Relaxed structures from a DFT study of Ti on Ta's site at the 1/2⟨111⟩ screw dislocation in Ta (Im-3m)

They can include metastable forms and reference structures, such as a clean host or a free molecule. Learned potentials proposed many of the starting structures, and made any amorphous part.

The defect in the perfect supercell (Ta215Ti), relaxed in PBEsol with the first 36 atoms held:
216
Lattice="21.4369 0 -0.9474 12.0583 20.8855 0 0 0 8.5265" pbc="T T T"
Ta 8.039 9.283 0
Ta 12.058 11.603 0
Ta 24.117 13.924 0
Ta 20.097 16.244 0
Ta 10.719 9.283 0.947
Ta 6.699 11.603 0.947
Ta 18.757 13.924 0.947
Ta 22.777 16.244 0.947
Ta 9.379 6.962 1.895
Ta 9.379 11.603 1.895
Ta 21.437 13.924 1.895
Ta 21.437 18.565 1.895
Ta 8.039 9.283 2.842
Ta 12.058 11.603 2.842
Ta 24.117 13.924 2.842
Ta 20.097 16.244 2.842
Ta 10.719 9.283 3.79
Ta 6.699 11.603 3.79
Ta 18.757 13.924 3.79
Ta 22.777 16.244 3.79
Ta 9.379 6.962 4.737
Ta 9.379 11.603 4.737
Ta 21.437 13.924 4.737
Ta 21.437 18.565 4.737
Ta 8.039 9.283 5.684
Ta 12.058 11.603 5.684
Ta 24.117 13.924 5.684
Ta 20.097 16.244 5.684
Ta 10.719 9.283 6.632
Ta 6.699 11.603 6.632
Ta 18.757 13.924 6.632
Ta 22.777 16.244 6.632
Ta 9.379 6.962 7.579
Ta 9.379 11.603 7.579
Ta 21.437 13.924 7.579
Ta 21.437 18.565 7.579
Ta 8.039 0.001 0
Ta 16.079 0.002 0
Ta 4.016 2.32 0
Ta 12.059 2.321 0.001
Ti 20.097 2.32 0
Ta 8.039 4.641 0
Ta 16.079 4.641 0
Ta 4.019 6.96 0
Ta 12.058 6.962 0
Ta 20.097 6.96 0
Ta 16.079 9.282 -0.001
Ta 24.116 9.282 0
Ta 20.097 11.603 0
Ta 8.039 13.924 0
Ta 16.077 13.924 0
Ta 12.058 16.246 0
Ta 28.137 16.245 -0.001
Ta 16.077 18.566 0
Ta 24.117 18.565 0
Ta 2.679 0.001 0.947
Ta 10.719 0.001 0.947
Ta 18.756 -0.001 0.95
Ta 6.698 2.32 0.946
Ta 14.742 2.321 0.947
Ta 2.678 4.64 0.947
Ta 10.719 4.641 0.948
Ta 18.757 4.641 0.948
Ta 6.699 6.962 0.947
Ta 14.739 6.961 0.947
Ta 22.775 6.958 0.947
Ta 18.758 9.281 0.947
Ta 14.738 11.603 0.947
Ta 22.777 11.603 0.947
Ta 10.718 13.925 0.948
Ta 26.797 13.924 0.948
Ta 14.737 16.245 0.948
Ta 10.719 18.568 0.947
Ta 18.758 18.565 0.947
Ta 26.797 18.567 0.947
Ta 5.358 0 1.894
Ta 13.399 0 1.895
Ta 21.43 0.011 1.886
Ta 1.341 2.319 1.894
Ta 9.379 2.321 1.895
Ta 17.43 2.321 1.887
Ta 5.358 4.641 1.894
Ta 13.399 4.642 1.895
Ta 21.43 4.63 1.886
Ta 17.419 6.961 1.895
Ta 5.359 9.282 1.895
Ta 13.399 9.283 1.894
Ta 21.437 9.281 1.895
Ta 17.417 11.603 1.894
Ta 25.456 11.603 1.895
Ta 13.398 13.924 1.895
Ta 9.379 16.246 1.895
Ta 17.417 16.245 1.895
Ta 25.457 16.245 1.894
Ta 13.396 18.569 1.894
Ta 29.477 18.567 1.895
Ta 8.039 0 2.842
Ta 16.08 0.002 2.841
Ta 4.018 2.32 2.841
Ta 12.06 2.321 2.842
Ta 20.097 2.321 2.844
Ta 8.039 4.641 2.842
Ta 16.081 4.639 2.841
Ta 24.113 4.639 2.841
Ta 4.019 6.961 2.842
Ta 12.059 6.962 2.843
Ta 20.097 6.958 2.84
Ta 16.078 9.281 2.841
Ta 24.116 9.281 2.842
Ta 20.097 11.603 2.842
Ta 8.039 13.925 2.842
Ta 16.077 13.924 2.842
Ta 12.058 16.246 2.842
Ta 28.137 16.246 2.841
Ta 16.077 18.566 2.842
Ta 24.117 18.565 2.842
Ta 32.155 18.57 2.841
Ta 2.676 0.001 3.788
Ta 10.719 0 3.789
Ta 18.758 0.003 3.792
Ta 6.699 2.321 3.789
Ta 14.739 2.321 3.791
Ta 22.774 2.32 3.791
Ta 10.719 4.641 3.789
Ta 18.759 4.639 3.791
Ta 6.699 6.961 3.79
Ta 14.739 6.96 3.79
Ta 22.777 6.962 3.79
Ta 18.758 9.281 3.789
Ta 14.738 11.604 3.79
Ta 22.777 11.602 3.789
Ta 10.718 13.925 3.79
Ta 26.797 13.924 3.79
Ta 14.737 16.246 3.79
Ta 18.757 18.565 3.79
Ta 26.797 18.567 3.79
Ta 5.357 0.001 4.736
Ta 13.4 0.001 4.737
Ta 21.436 0.003 4.735
Ta 9.379 2.321 4.737
Ta 17.42 2.321 4.735
Ta 5.357 4.64 4.736
Ta 13.4 4.641 4.737
Ta 21.436 4.639 4.734
Ta 17.418 6.962 4.735
Ta 5.359 9.282 4.737
Ta 13.399 9.282 4.737
Ta 21.436 9.281 4.737
Ta 17.418 11.602 4.737
Ta 25.456 11.603 4.737
Ta 13.398 13.925 4.737
Ta 9.379 16.246 4.737
Ta 17.417 16.245 4.737
Ta 25.457 16.245 4.737
Ta 13.398 18.565 4.739
Ta 29.476 18.566 4.736
Ta 8.039 0 5.684
Ta 16.081 0.002 5.686
Ta 4.019 2.321 5.682
Ta 12.059 2.321 5.685
Ta 20.097 2.321 5.681
Ta 8.038 4.641 5.684
Ta 16.081 4.64 5.685
Ta 4.019 6.96 5.684
Ta 12.059 6.962 5.684
Ta 20.098 6.958 5.685
Ta 16.079 9.281 5.684
Ta 24.116 9.281 5.685
Ta 20.098 11.602 5.684
Ta 8.039 13.925 5.684
Ta 16.078 13.923 5.684
Ta 12.057 16.246 5.684
Ta 28.137 16.246 5.684
Ta 16.077 18.567 5.684
Ta 24.117 18.565 5.684
Ta 32.156 18.569 5.686
Ta 2.677 0.002 6.632
Ta 10.719 0.001 6.631
Ta 18.765 0.012 6.64
Ta 6.698 2.321 6.631
Ta 14.74 2.321 6.632
Ta 22.764 2.32 6.638
Ta 2.677 4.639 6.633
Ta 10.719 4.641 6.632
Ta 18.764 4.631 6.639
Ta 6.699 6.962 6.632
Ta 14.739 6.961 6.632
Ta 22.776 6.96 6.631
Ta 18.758 9.281 6.631
Ta 14.738 11.602 6.631
Ta 22.777 11.603 6.632
Ta 10.719 13.925 6.632
Ta 26.796 13.924 6.632
Ta 14.737 16.246 6.633
Ta 18.757 18.565 6.631
Ta 26.797 18.566 6.632
Ta 5.359 0 7.578
Ta 13.399 0 7.58
Ta 9.379 2.321 7.579
Ta 17.416 2.322 7.579
Ta 5.359 4.641 7.578
Ta 13.399 4.642 7.58
Ta 21.439 4.642 7.576
Ta 17.42 6.958 7.579
Ta 5.359 9.282 7.579
Ta 13.399 9.283 7.579
Ta 21.437 9.281 7.579
Ta 17.418 11.603 7.579
Ta 25.456 11.603 7.579
Ta 13.398 13.924 7.579
Ta 9.379 16.246 7.579
Ta 17.417 16.244 7.579
Ta 25.457 16.245 7.579
Ta 13.397 18.567 7.579
Ta 29.478 18.569 7.579
Ta 0.001 0 8.525
